Relaxed structures from a DFT study of these cases:
- the reaction Hf(HCOO)* + F* + HCOOH(g) → Hf(HCOO)2* + HF(g) at a top Hf atom (originally bonded to already come out onto the surface, 6.3 Å from its site, and has 6 F) on fluorinated monoclinic HfO2(-111), with 18.3 F per nm²
- the reaction Hf(HCOO)2* + 2 F* → Hf vacancy + HfF2(HCOO)2(g) at a top Hf atom (originally bonded to already come out onto the surface, 6.3 Å from its site, and has 6 F) on fluorinated monoclinic HfO2(-111), with 18.3 F per nm²
- the reaction Hf* + 4 F* → Hf vacancy + HfF4(g) at a top Hf atom (originally bonded to already come out onto the surface, 6.3 Å from its site, and has 6 F) on fluorinated monoclinic HfO2(-111), with 18.3 F per nm²
- the reaction Hf* + 4 F* + 2 HCOOH(g) → Hf vacancy + HfF2(HCOO)2(g) + 2 HF(g) at a top Hf atom (originally bonded to already come out onto the surface, 6.3 Å from its site, and has 6 F) on fluorinated monoclinic HfO2(-111), with 18.3 F per nm²
- a top Hf atom (originally bonded to already come out onto the surface, 6.3 Å from its site, and has 6 F) carrying 1 HCOO (the surface has 1 F fewer) on fluorinated monoclinic HfO2(-111), with 18.3 F per nm²
- a top Hf atom (originally bonded to already come out onto the surface, 6.3 Å from its site, and has 6 F) carrying 2 HCOO (the surface has 2 F fewer) on fluorinated monoclinic HfO2(-111), with 18.3 F per nm²

They can include metastable forms and reference structures, such as a clean host or a free molecule. Learned potentials proposed many of the starting structures, and made any amorphous part.

A slab (C2F46H2Hf36O52), relaxed in r2SCAN+rVV10 with the first 48 atoms held:
138
Lattice="11.8704 0 0 -4.9449 11.0328 0 0 0 30" pbc="T T F"
F 9.338 1.95 6.002
F 3.736 5.632 6
F -1.868 9.308 6
F 6.496 1.331 6.55
F 0.893 5.012 6.549
F 7.156 8.689 6.55
F 2.478 2.904 6.79
F 8.741 6.584 6.793
F 3.136 10.257 6.793
F -0.059 2.375 6.91
F 6.208 6.051 6.912
F 0.603 9.726 6.913
F 7.902 3.656 7.112
F 2.297 7.333 7.113
F -3.308 11.009 7.113
F 10.588 0.273 7.436
F 4.982 3.952 7.436
F -0.624 7.63 7.437
O 4.238 0.622 7.831
Hf 9.644 2.478 7.787
O -1.368 4.301 7.831
Hf 4.039 6.155 7.787
O 4.898 7.978 7.832
Hf -1.566 9.832 7.787
Hf 6.326 0.195 8.047
Hf 0.721 3.875 8.045
Hf 6.986 7.552 8.046
Hf 3.796 2.488 8.232
Hf -1.809 6.166 8.234
Hf 4.457 9.844 8.233
F 8.348 0.873 8.5
F 2.743 4.551 8.499
F -2.862 8.229 8.502
Hf 0.484 0.349 8.714
Hf 6.749 4.027 8.713
Hf 1.143 7.705 8.713
F 1.806 2.053 8.871
O 5.873 2.157 8.941
F 8.072 5.729 8.873
O 0.267 5.835 8.941
F 2.467 9.407 8.875
O 6.533 9.512 8.942
O -0.677 2.062 9.205
O 5.588 5.74 9.205
O -0.017 9.419 9.206
O 8.494 3.226 9.455
O 2.889 6.904 9.455
O -2.716 10.583 9.456
O 3.8 2.927 10.192
O -1.791 6.589 10.167
O 4.481 10.294 10.155
O 6.587 0.227 10.477
O 0.989 3.815 10.504
O 7.295 7.562 10.472
O 0.225 0.265 10.821
O 6.486 3.936 10.816
O 0.849 7.616 10.801
Hf 5.486 1.999 11.108
Hf -0.08 5.638 11.099
Hf 6.149 9.316 11.077
O 4.877 7.761 11.164
O 4.194 0.435 11.275
Hf -0.289 2.312 11.342
O -1.388 4.075 11.299
Hf 5.988 6.001 11.277
Hf 0.374 9.67 11.265
Hf 8.545 3.47 11.517
Hf 2.922 7.133 11.506
O -1.584 9.043 11.546
Hf -2.681 10.833 11.493
O 9.645 1.679 11.554
O 4.077 5.357 11.589
Hf 8.34 0.119 11.688
Hf -2.828 7.464 11.7
Hf 2.751 3.828 11.787
O 2.398 9.208 11.927
O 8.049 5.529 11.983
O 1.751 1.834 12.1
O 1.67 5.582 12.178
O 7.26 1.929 12.337
O -3.991 9.257 12.338
O 5.048 10.146 12.606
O 4.44 2.856 12.694
O -1.171 6.462 12.655
O 6.102 6.422 13.321
O 0.412 9.946 13.302
O -0.232 2.653 13.507
O 3.445 7.567 13.528
O -2.356 10.956 13.616
O 8.878 3.721 13.675
O 2.986 10.959 13.805
F 0.007 0.086 13.949
F 6.433 3.858 13.917
O -3.175 7.364 13.881
O 2.405 3.583 13.978
F 0.78 7.492 13.958
Hf 2.136 9.058 14.036
Hf 7.813 5.509 14.059
Hf 1.47 1.703 14.165
F 5.642 1.246 14.322
Hf -3.587 9.382 14.544
O 9.641 1.542 14.609
Hf 7.627 1.992 14.647
Hf -1.107 7.054 14.617
F 6.153 8.799 14.578
Hf 4.928 10.639 14.551
Hf 4.526 3.292 14.662
F 0.113 5.059 14.714
O 4.084 5.201 14.868
Hf 4.858 7.02 14.907
O -1.601 8.955 14.96
Hf -0.624 10.691 14.954
F 3.415 1.619 15.184
Hf -1.364 3.289 15.211
F -2.292 5.479 15.296
F 3.774 9.149 15.427
Hf 2.043 4.921 15.589
F 1.488 0.162 15.745
F 6.71 5.927 15.671
F 1.077 9.627 15.675
F 0.805 2.881 15.782
F 2.4 6.84 15.799
F 5.991 2.874 15.996
F 8.542 3.302 16.034
F 7.67 0.799 16.169
F 7.988 8.583 16.251
F -0.327 7.008 16.378
F 3.272 3.622 16.497
O 5.721 10.768 16.473
F 4.895 7.301 16.789
F -0.689 10.961 16.832
O 10.71 1.927 16.932
O -1.006 4.386 17.081
C 10.724 0.726 17.26
O 1.134 4.94 17.424
C -0.086 4.841 17.776
H 10.805 0.494 18.327
H -0.322 5.188 18.787

A slab (C2F46H2Hf36O52), relaxed in r2SCAN+rVV10 with the first 48 atoms held:
138
Lattice="11.8704 0 0 -4.9449 11.0328 0 0 0 30" pbc="T T F"
F 9.338 1.95 6.002
F 3.736 5.632 6
F -1.868 9.308 6
F 6.496 1.331 6.55
F 0.893 5.012 6.549
F 7.156 8.689 6.55
F 2.478 2.904 6.79
F 8.741 6.584 6.793
F 3.136 10.257 6.793
F -0.059 2.375 6.91
F 6.208 6.051 6.912
F 0.603 9.726 6.913
F 7.902 3.656 7.112
F 2.297 7.333 7.113
F -3.308 11.009 7.113
F 10.588 0.273 7.436
F 4.982 3.952 7.436
F -0.624 7.63 7.437
O 4.238 0.622 7.831
Hf 9.644 2.478 7.787
O -1.368 4.301 7.831
Hf 4.039 6.155 7.787
O 4.898 7.978 7.832
Hf -1.566 9.832 7.787
Hf 6.326 0.195 8.047
Hf 0.721 3.875 8.045
Hf 6.986 7.552 8.046
Hf 3.796 2.488 8.232
Hf -1.809 6.166 8.234
Hf 4.457 9.844 8.233
F 8.348 0.873 8.5
F 2.743 4.551 8.499
F -2.862 8.229 8.502
Hf 0.484 0.349 8.714
Hf 6.749 4.027 8.713
Hf 1.143 7.705 8.713
F 1.806 2.053 8.871
O 5.873 2.157 8.941
F 8.072 5.729 8.873
O 0.267 5.835 8.941
F 2.467 9.407 8.875
O 6.533 9.512 8.942
O -0.677 2.062 9.205
O 5.588 5.74 9.205
O -0.017 9.419 9.206
O 8.494 3.226 9.455
O 2.889 6.904 9.455
O -2.716 10.583 9.456
O 3.807 2.933 10.189
O -1.794 6.577 10.164
O 4.473 10.275 10.17
O 6.586 0.231 10.493
O 0.986 3.82 10.477
O 7.293 7.563 10.473
O 0.226 0.255 10.823
O 6.479 3.926 10.821
O 0.85 7.616 10.8
Hf 5.478 1.994 11.119
Hf -0.065 5.624 11.061
Hf 6.151 9.324 11.093
O 4.88 7.77 11.188
O 4.188 0.428 11.281
Hf -0.307 2.307 11.313
O -1.39 4.079 11.296
Hf 5.987 6 11.287
Hf 0.366 9.67 11.285
O 9.62 1.681 11.509
Hf 8.537 3.465 11.518
Hf 2.922 7.147 11.516
O -1.597 9.026 11.532
Hf -2.681 10.81 11.495
O 4.079 5.366 11.587
Hf 8.344 0.118 11.709
Hf -2.847 7.45 11.689
Hf 2.753 3.839 11.767
O 2.386 9.216 11.935
O 1.766 1.848 12.037
O 8.041 5.516 11.984
O 1.674 5.58 12.159
O 7.247 1.916 12.361
O -4.002 9.243 12.369
O -1.139 6.457 12.622
O 5.133 10.232 12.646
O 4.395 2.848 12.706
O 6.107 6.412 13.335
O 0.364 9.918 13.335
O -0.286 2.509 13.426
O 3.464 7.611 13.535
O -2.402 10.941 13.607
O 8.891 3.714 13.665
O -3.144 7.293 13.839
O 2.981 10.935 13.814
F 6.408 3.817 13.919
F 0.887 7.376 13.896
O 2.319 3.607 13.98
Hf 1.47 1.719 14.056
Hf 7.8 5.469 14.081
Hf 2.107 9.07 14.053
F 5.561 1.202 14.339
F 0.122 0.034 14.41
Hf -1.032 6.928 14.536
O 9.588 1.501 14.632
F 0.047 4.827 14.568
F 6.145 8.775 14.594
Hf -3.537 9.244 14.59
Hf 4.93 10.603 14.613
Hf 7.555 1.954 14.654
Hf 4.46 3.284 14.68
O 4.034 5.2 14.782
Hf 4.848 6.999 14.929
O -1.507 8.786 14.946
Hf -0.715 10.644 15.061
F 3.316 1.626 15.203
Hf -1.41 3.211 15.213
F -2.287 5.484 15.335
Hf 1.963 5.063 15.536
F 3.736 9.164 15.468
F 6.657 5.805 15.676
F 1.004 9.484 15.698
F 0.619 2.561 15.754
F 2.65 6.879 15.895
F 5.922 2.864 16.002
F 8.464 3.316 15.993
F -2.809 10.647 15.951
F 0.166 6.646 16.112
F 7.584 0.774 16.176
F 7.977 8.287 16.205
F 3.17 3.698 16.423
O 5.608 10.779 16.583
F 4.594 0.174 16.835
F 5.047 7.384 16.784
O 10.431 1.936 17.052
O -0.991 4.332 17.058
C 10.484 0.737 17.374
O 1.176 4.719 17.406
C -0.035 4.641 17.783
H 10.48 0.499 18.445
H -0.227 4.869 18.837

A slab (C2F46H2Hf36O52), relaxed in r2SCAN+rVV10 with the first 48 atoms held:
138
Lattice="11.8704 0 0 -4.9449 11.0328 0 0 0 30" pbc="T T F"
F 9.338 1.95 6.002
F 3.736 5.632 6
F -1.868 9.308 6
F 6.496 1.331 6.55
F 0.893 5.012 6.549
F 7.156 8.689 6.55
F 2.478 2.904 6.79
F 8.741 6.584 6.793
F 3.136 10.257 6.793
F -0.059 2.375 6.91
F 6.208 6.051 6.912
F 0.603 9.726 6.913
F 7.902 3.656 7.112
F 2.297 7.333 7.113
F -3.308 11.009 7.113
F 10.588 0.273 7.436
F 4.982 3.952 7.436
F -0.624 7.63 7.437
O 4.238 0.622 7.831
Hf 9.644 2.478 7.787
O -1.368 4.301 7.831
Hf 4.039 6.155 7.787
O 4.898 7.978 7.832
Hf -1.566 9.832 7.787
Hf 6.326 0.195 8.047
Hf 0.721 3.875 8.045
Hf 6.986 7.552 8.046
Hf 3.796 2.488 8.232
Hf -1.809 6.166 8.234
Hf 4.457 9.844 8.233
F 8.348 0.873 8.5
F 2.743 4.551 8.499
F -2.862 8.229 8.502
Hf 0.484 0.349 8.714
Hf 6.749 4.027 8.713
Hf 1.143 7.705 8.713
F 1.806 2.053 8.871
O 5.873 2.157 8.941
F 8.072 5.729 8.873
O 0.267 5.835 8.941
F 2.467 9.407 8.875
O 6.533 9.512 8.942
O -0.677 2.062 9.205
O 5.588 5.74 9.205
O -0.017 9.419 9.206
O 8.494 3.226 9.455
O 2.889 6.904 9.455
O -2.716 10.583 9.456
O 3.808 2.909 10.156
O -1.801 6.583 10.17
O 4.465 10.273 10.194
O 6.584 0.143 10.466
O 1.016 3.866 10.478
O 7.257 7.587 10.502
O 0.227 0.26 10.809
O 6.468 3.957 10.805
O 0.855 7.588 10.804
Hf 5.55 1.952 11.054
Hf -0.111 5.639 11.087
Hf 6.132 9.365 11.134
O -1.375 4.079 11.246
O 4.207 0.414 11.275
Hf -0.313 2.301 11.305
Hf 5.984 6.007 11.311
O 4.849 7.792 11.271
Hf 0.366 9.658 11.278
O 9.653 1.691 11.55
Hf 8.527 3.474 11.548
Hf 2.925 7.136 11.483
O -1.593 9.044 11.531
Hf -2.671 10.83 11.492
O 4.038 5.345 11.568
Hf 2.762 3.776 11.678
Hf -2.867 7.476 11.701
Hf 8.344 0.145 11.778
O 1.74 1.847 12.034
O 8.002 5.544 11.989
O 2.383 9.144 11.981
O 7.28 1.914 12.132
O 1.63 5.552 12.335
O -3.967 9.307 12.374
O 4.45 2.796 12.595
O -1.153 6.542 12.624
O 5.182 10.311 12.711
O -0.319 2.455 13.443
O 6.05 6.419 13.357
O 0.392 9.965 13.363
O 9.157 4.009 13.64
O 3.242 7.283 13.584
O 2.623 0.007 13.656
O -3.214 7.341 13.829
O 2.987 10.789 13.815
O 2.441 3.586 13.852
F 6.461 3.834 13.886
Hf 1.487 1.775 14.103
Hf 7.75 5.443 14.115
Hf 2.136 9.029 14.07
F 0.779 7.307 14.194
F 0.199 0.038 14.432
F 5.759 1.368 14.413
F -0.101 4.954 14.425
Hf 4.56 3.276 14.492
Hf 2.071 5.565 14.558
Hf -1.247 6.881 14.595
F 6.232 8.777 14.631
Hf -3.49 9.303 14.61
Hf 4.892 10.735 14.696
O 9.245 1.576 14.834
O 4.106 5.155 14.873
O -1.457 8.82 14.86
Hf -0.607 10.68 15.014
Hf 10.372 3.195 15.117
Hf 4.904 7.021 15.063
F 3.398 1.773 15.325
F 3.937 8.983 15.269
F 9.229 5.749 15.572
F 0.479 2.37 15.75
F 6.588 5.868 15.72
F 0.967 9.402 15.71
F 2.688 7.014 15.885
F 8.253 3.51 15.978
F -2.495 10.662 16.039
Hf 7.294 1.694 16.116
F 5.683 3.088 16.2
F 1.786 4.628 16.21
F 8.088 8.411 16.266
F 3.151 10.944 16.37
O -0.366 6.547 16.49
F 5.397 0.542 16.567
O 5.8 10.965 16.571
O -0.943 4.408 16.835
F 5.108 7.428 16.903
O 10.218 2.028 17.165
C -0.449 5.49 17.198
C 10.539 0.859 17.429
F 7.372 1.897 17.963
H -0.057 5.561 18.217
H 10.663 0.573 18.48

A slab (C2F46H2Hf36O52), relaxed in r2SCAN+rVV10 with the first 48 atoms held:
138
Lattice="11.8704 0 0 -4.9449 11.0328 0 0 0 30" pbc="T T F"
F 9.338 1.95 6.002
F 3.736 5.632 6
F -1.868 9.308 6
F 6.496 1.331 6.55
F 0.893 5.012 6.549
F 7.156 8.689 6.55
F 2.478 2.904 6.79
F 8.741 6.584 6.793
F 3.136 10.257 6.793
F -0.059 2.375 6.91
F 6.208 6.051 6.912
F 0.603 9.726 6.913
F 7.902 3.656 7.112
F 2.297 7.333 7.113
F -3.308 11.009 7.113
F 10.588 0.273 7.436
F 4.982 3.952 7.436
F -0.624 7.63 7.437
O 4.238 0.622 7.831
Hf 9.644 2.478 7.787
O -1.368 4.301 7.831
Hf 4.039 6.155 7.787
O 4.898 7.978 7.832
Hf -1.566 9.832 7.787
Hf 6.326 0.195 8.047
Hf 0.721 3.875 8.045
Hf 6.986 7.552 8.046
Hf 3.796 2.488 8.232
Hf -1.809 6.166 8.234
Hf 4.457 9.844 8.233
F 8.348 0.873 8.5
F 2.743 4.551 8.499
F -2.862 8.229 8.502
Hf 0.484 0.349 8.714
Hf 6.749 4.027 8.713
Hf 1.143 7.705 8.713
F 1.806 2.053 8.871
O 5.873 2.157 8.941
F 8.072 5.729 8.873
O 0.267 5.835 8.941
F 2.467 9.407 8.875
O 6.533 9.512 8.942
O -0.677 2.062 9.205
O 5.588 5.74 9.205
O -0.017 9.419 9.206
O 8.494 3.226 9.455
O 2.889 6.904 9.455
O -2.716 10.583 9.456
O 3.783 2.903 10.188
O -1.8 6.568 10.171
O 4.48 10.286 10.172
O 6.591 0.216 10.48
O 0.988 3.84 10.491
O 7.279 7.557 10.484
O 0.212 0.257 10.804
O 6.482 3.934 10.814
O 0.868 7.619 10.813
Hf 5.457 1.993 11.091
Hf -0.081 5.647 11.096
Hf 6.164 9.316 11.096
O 4.876 7.774 11.198
O 4.196 0.424 11.288
Hf -0.281 2.292 11.251
O -1.37 4.074 11.342
Hf 5.97 5.992 11.294
Hf 0.364 9.673 11.294
Hf 8.545 3.506 11.505
O 4.037 5.348 11.532
Hf 2.928 7.129 11.509
O -1.579 9.044 11.545
Hf -2.687 10.835 11.519
O 9.625 1.69 11.571
Hf 8.358 0.1 11.706
Hf -2.858 7.472 11.727
Hf 2.738 3.799 11.806
O 8.028 5.531 12.007
O 2.406 9.235 11.979
O 1.728 1.836 12.073
O 7.208 1.905 12.309
O 1.659 5.58 12.258
O -3.974 9.275 12.336
O -1.171 6.527 12.611
O 4.462 2.887 12.692
O 5.126 10.215 12.654
O 5.981 6.281 13.339
F -0.323 2.33 13.358
O 0.441 9.984 13.368
O 3.42 7.516 13.498
O 8.687 3.628 13.619
O -2.268 10.943 13.645
O 8.034 0.01 13.894
O -3.216 7.305 13.86
O 2.314 3.613 13.953
F 0.837 7.409 13.975
Hf 7.655 5.388 14.116
Hf 2.194 9.066 14.07
Hf 1.45 1.635 14.249
F -0.05 4.931 14.263
Hf 7.642 2.088 14.367
F 5.616 1.299 14.517
O -4.714 11.015 14.482
O 6.415 3.743 14.569
Hf -1.194 6.776 14.576
F 6.196 8.702 14.552
Hf -3.486 9.281 14.635
Hf 5.204 10.704 14.616
Hf 4.447 3.366 14.677
O 3.927 5.261 14.916
O -1.407 8.732 14.938
F 9.601 1.587 15.041
Hf 1.799 5.463 14.984
Hf 4.822 7.054 15.014
Hf -0.65 10.618 15.021
F 3.347 1.674 15.254
F 3.949 9.163 15.273
F 9.336 5.492 15.441
F 6.639 6.135 15.719
F 2.565 7.227 15.747
F 1.136 9.606 15.737
F 0.737 2.276 15.888
F -2.508 10.611 16.046
F 0.128 6.437 16.096
F 7.983 8.478 16.309
F 7.303 1.843 16.391
F 1.929 4.539 16.611
O 4.702 3.259 16.743
O 5.455 10.579 16.751
F 4.954 0.359 16.854
F 4.872 7.418 16.893
O 3.341 10.68 17.413
C 4.582 10.577 17.647
C 4.627 3.127 17.987
Hf 6.646 0.753 18.137
H 3.905 3.746 18.53
O 5.341 2.336 18.648
H 4.915 10.487 18.686
F 7.86 1.614 19.303
F 1.048 10.422 19.254

A slab (C2F46H2Hf36O52), relaxed in r2SCAN+rVV10 with the first 48 atoms held:
138
Lattice="11.8704 0 0 -4.9449 11.0328 0 0 0 30" pbc="T T F"
F 9.338 1.95 6.002
F 3.736 5.632 6
F -1.868 9.308 6
F 6.496 1.331 6.55
F 0.893 5.012 6.549
F 7.156 8.689 6.55
F 2.478 2.904 6.79
F 8.741 6.584 6.793
F 3.136 10.257 6.793
F -0.059 2.375 6.91
F 6.208 6.051 6.912
F 0.603 9.726 6.913
F 7.902 3.656 7.112
F 2.297 7.333 7.113
F -3.308 11.009 7.113
F 10.588 0.273 7.436
F 4.982 3.952 7.436
F -0.624 7.63 7.437
O 4.238 0.622 7.831
Hf 9.644 2.478 7.787
O -1.368 4.301 7.831
Hf 4.039 6.155 7.787
O 4.898 7.978 7.832
Hf -1.566 9.832 7.787
Hf 6.326 0.195 8.047
Hf 0.721 3.875 8.045
Hf 6.986 7.552 8.046
Hf 3.796 2.488 8.232
Hf -1.809 6.166 8.234
Hf 4.457 9.844 8.233
F 8.348 0.873 8.5
F 2.743 4.551 8.499
F -2.862 8.229 8.502
Hf 0.484 0.349 8.714
Hf 6.749 4.027 8.713
Hf 1.143 7.705 8.713
F 1.806 2.053 8.871
O 5.873 2.157 8.941
F 8.072 5.729 8.873
O 0.267 5.835 8.941
F 2.467 9.407 8.875
O 6.533 9.512 8.942
O -0.677 2.062 9.205
O 5.588 5.74 9.205
O -0.017 9.419 9.206
O 8.494 3.226 9.455
O 2.889 6.904 9.455
O -2.716 10.583 9.456
O 3.786 2.907 10.183
O -1.809 6.58 10.167
O 4.487 10.273 10.184
O 6.595 0.214 10.487
O 0.982 3.804 10.469
O 7.285 7.572 10.506
O 0.224 0.259 10.806
O 6.478 3.935 10.813
O 0.858 7.633 10.804
Hf 5.47 1.987 11.08
Hf -0.082 5.639 11.071
Hf 6.164 9.317 11.114
Hf -0.296 2.293 11.239
O 4.887 7.771 11.231
O 4.186 0.425 11.268
O -1.372 4.073 11.307
Hf 5.979 5.991 11.329
Hf 0.363 9.671 11.285
Hf 8.541 3.528 11.501
Hf 2.924 7.12 11.514
Hf -2.682 10.826 11.515
O 9.628 1.695 11.556
O 4.061 5.339 11.57
O -1.589 9.047 11.562
Hf 8.369 0.111 11.713
Hf -2.864 7.465 11.748
Hf 2.737 3.812 11.787
O 8.009 5.545 12.026
O 2.411 9.224 11.966
O 1.717 1.825 12.123
O 1.666 5.576 12.129
O 7.231 1.913 12.3
O -3.986 9.293 12.384
O -1.171 6.496 12.601
O 4.434 2.836 12.66
O 5.169 10.244 12.702
O 0.419 10.011 13.346
F -0.307 2.389 13.357
O 5.976 6.262 13.406
O 3.432 7.499 13.524
O 8.759 3.67 13.57
O -2.306 10.972 13.679
O 3.102 11.028 13.848
O 2.401 3.61 13.944
O -3.205 7.302 13.868
F 0.815 7.506 13.961
Hf 2.18 9.065 14.032
Hf 1.422 1.66 14.215
Hf 7.703 5.364 14.182
Hf 7.704 2.131 14.349
O 6.377 3.715 14.311
F 0.1 4.974 14.254
F 5.538 1.276 14.476
Hf -1.083 6.784 14.546
Hf 4.491 3.229 14.625
O 0.191 0.05 14.689
F 6.143 8.714 14.654
Hf -3.517 9.265 14.668
Hf 5.137 10.644 14.674
F 9.701 1.601 14.846
O -1.418 8.725 14.931
Hf 4.738 6.897 15.034
Hf -0.673 10.588 15.006
O 3.951 5.045 15.247
F 3.829 9.12 15.336
F 3.28 1.678 15.372
Hf 1.777 5.036 15.486
F -2.422 5.592 15.467
F 0.871 2.871 15.735
F 1.117 9.59 15.714
F 6.618 6.014 15.78
F 2.523 6.933 15.766
F 7.332 1.073 16.074
O 8.106 3.568 16.091
F -2.511 10.551 16.082
F 0.139 6.288 16.187
F 7.983 8.42 16.331
F 5.295 2.737 16.665
O 4.644 10.92 16.85
F 4.892 7.476 16.863
F 4.854 0.223 16.961
C 8.043 3.782 17.313
F 2.068 4.496 17.259
H 8.431 4.729 17.701
C 3.933 10.458 17.765
Hf 6.32 1.352 17.853
O 7.546 2.976 18.165
H 4.189 9.482 18.195
O 2.902 11.032 18.269
F 5.515 1.349 19.558

A slab (C2F46H2Hf36O52), relaxed in r2SCAN+rVV10 with the first 48 atoms held:
138
Lattice="11.8704 0 0 -4.9449 11.0328 0 0 0 30" pbc="T T F"
F 9.338 1.95 6.002
F 3.736 5.632 6
F -1.868 9.308 6
F 6.496 1.331 6.55
F 0.893 5.012 6.549
F 7.156 8.689 6.55
F 2.478 2.904 6.79
F 8.741 6.584 6.793
F 3.136 10.257 6.793
F -0.059 2.375 6.91
F 6.208 6.051 6.912
F 0.603 9.726 6.913
F 7.902 3.656 7.112
F 2.297 7.333 7.113
F -3.308 11.009 7.113
F 10.588 0.273 7.436
F 4.982 3.952 7.436
F -0.624 7.63 7.437
O 4.238 0.622 7.831
Hf 9.644 2.478 7.787
O -1.368 4.301 7.831
Hf 4.039 6.155 7.787
O 4.898 7.978 7.832
Hf -1.566 9.832 7.787
Hf 6.326 0.195 8.047
Hf 0.721 3.875 8.045
Hf 6.986 7.552 8.046
Hf 3.796 2.488 8.232
Hf -1.809 6.166 8.234
Hf 4.457 9.844 8.233
F 8.348 0.873 8.5
F 2.743 4.551 8.499
F -2.862 8.229 8.502
Hf 0.484 0.349 8.714
Hf 6.749 4.027 8.713
Hf 1.143 7.705 8.713
F 1.806 2.053 8.871
O 5.873 2.157 8.941
F 8.072 5.729 8.873
O 0.267 5.835 8.941
F 2.467 9.407 8.875
O 6.533 9.512 8.942
O -0.677 2.062 9.205
O 5.588 5.74 9.205
O -0.017 9.419 9.206
O 8.494 3.226 9.455
O 2.889 6.904 9.455
O -2.716 10.583 9.456
O 3.787 2.902 10.192
O -1.805 6.584 10.167
O 4.484 10.285 10.18
O 6.597 0.21 10.483
O 0.986 3.805 10.483
O 7.285 7.574 10.495
O 0.223 0.263 10.808
O 6.484 3.935 10.811
O 0.86 7.633 10.808
Hf 5.468 1.985 11.081
Hf -0.079 5.641 11.081
Hf 6.163 9.319 11.11
Hf -0.286 2.293 11.244
O 4.883 7.776 11.215
O 4.189 0.425 11.271
O -1.375 4.073 11.302
Hf 5.972 5.996 11.304
Hf 0.368 9.673 11.291
Hf 8.548 3.522 11.493
O 4.056 5.339 11.546
Hf 2.921 7.119 11.516
Hf -2.68 10.826 11.518
O 9.628 1.695 11.575
O -1.58 9.045 11.564
Hf 8.369 0.096 11.718
Hf -2.857 7.473 11.739
Hf 2.751 3.813 11.809
O 8.01 5.55 12.007
O 2.41 9.228 11.98
O 1.74 1.821 12.119
O 1.667 5.574 12.138
O 7.228 1.903 12.292
O -3.987 9.29 12.369
O -1.187 6.482 12.612
O 4.5 2.857 12.695
O 5.14 10.233 12.686
F -0.273 2.416 13.349
O 5.942 6.242 13.37
O 0.434 10.039 13.351
O 3.424 7.488 13.512
O 8.736 3.672 13.587
O -2.299 10.949 13.666
O 2.414 3.616 13.945
O -3.207 7.315 13.87
F 0.771 7.511 13.945
O 3.093 11.025 13.913
Hf 7.672 5.41 14.122
Hf 2.172 9.034 14.055
Hf 1.451 1.656 14.213
Hf 7.733 2.103 14.316
F 0.085 4.967 14.26
O 6.466 3.735 14.5
F 5.683 1.283 14.604
Hf -1.121 6.761 14.569
F 6.152 8.709 14.622
O 0.2 0.056 14.652
Hf 4.54 3.269 14.673
Hf -3.507 9.284 14.665
Hf 5.15 10.638 14.672
F 9.726 1.615 14.796
Hf 4.738 6.927 15.046
O -1.421 8.717 14.956
Hf -0.654 10.581 15.019
O 3.944 5.078 15.231
F 3.34 1.665 15.292
F 3.854 9.084 15.321
F 9.383 5.488 15.426
Hf 1.773 5.048 15.475
F 0.902 2.843 15.739
F 6.636 6.111 15.73
F 2.484 6.961 15.734
F 1.114 9.56 15.72
F -2.513 10.593 16.067
F 0.108 6.285 16.186
F 7.55 2.041 16.336
F 7.96 8.491 16.341
F 5.153 2.86 16.676
O 4.698 10.914 16.737
F 4.88 0.265 16.885
F 4.852 7.443 16.883
F 2.057 4.522 17.245
C 4.018 10.839 17.791
O 7.738 0.073 17.893
Hf 6.201 1.548 17.933
H 4.541 10.509 18.697
F 7.152 2.811 18.953
O 4.395 2.006 19.083
O 5.67 0.335 19.652
C 4.633 1.039 19.858
H 3.962 0.807 20.691
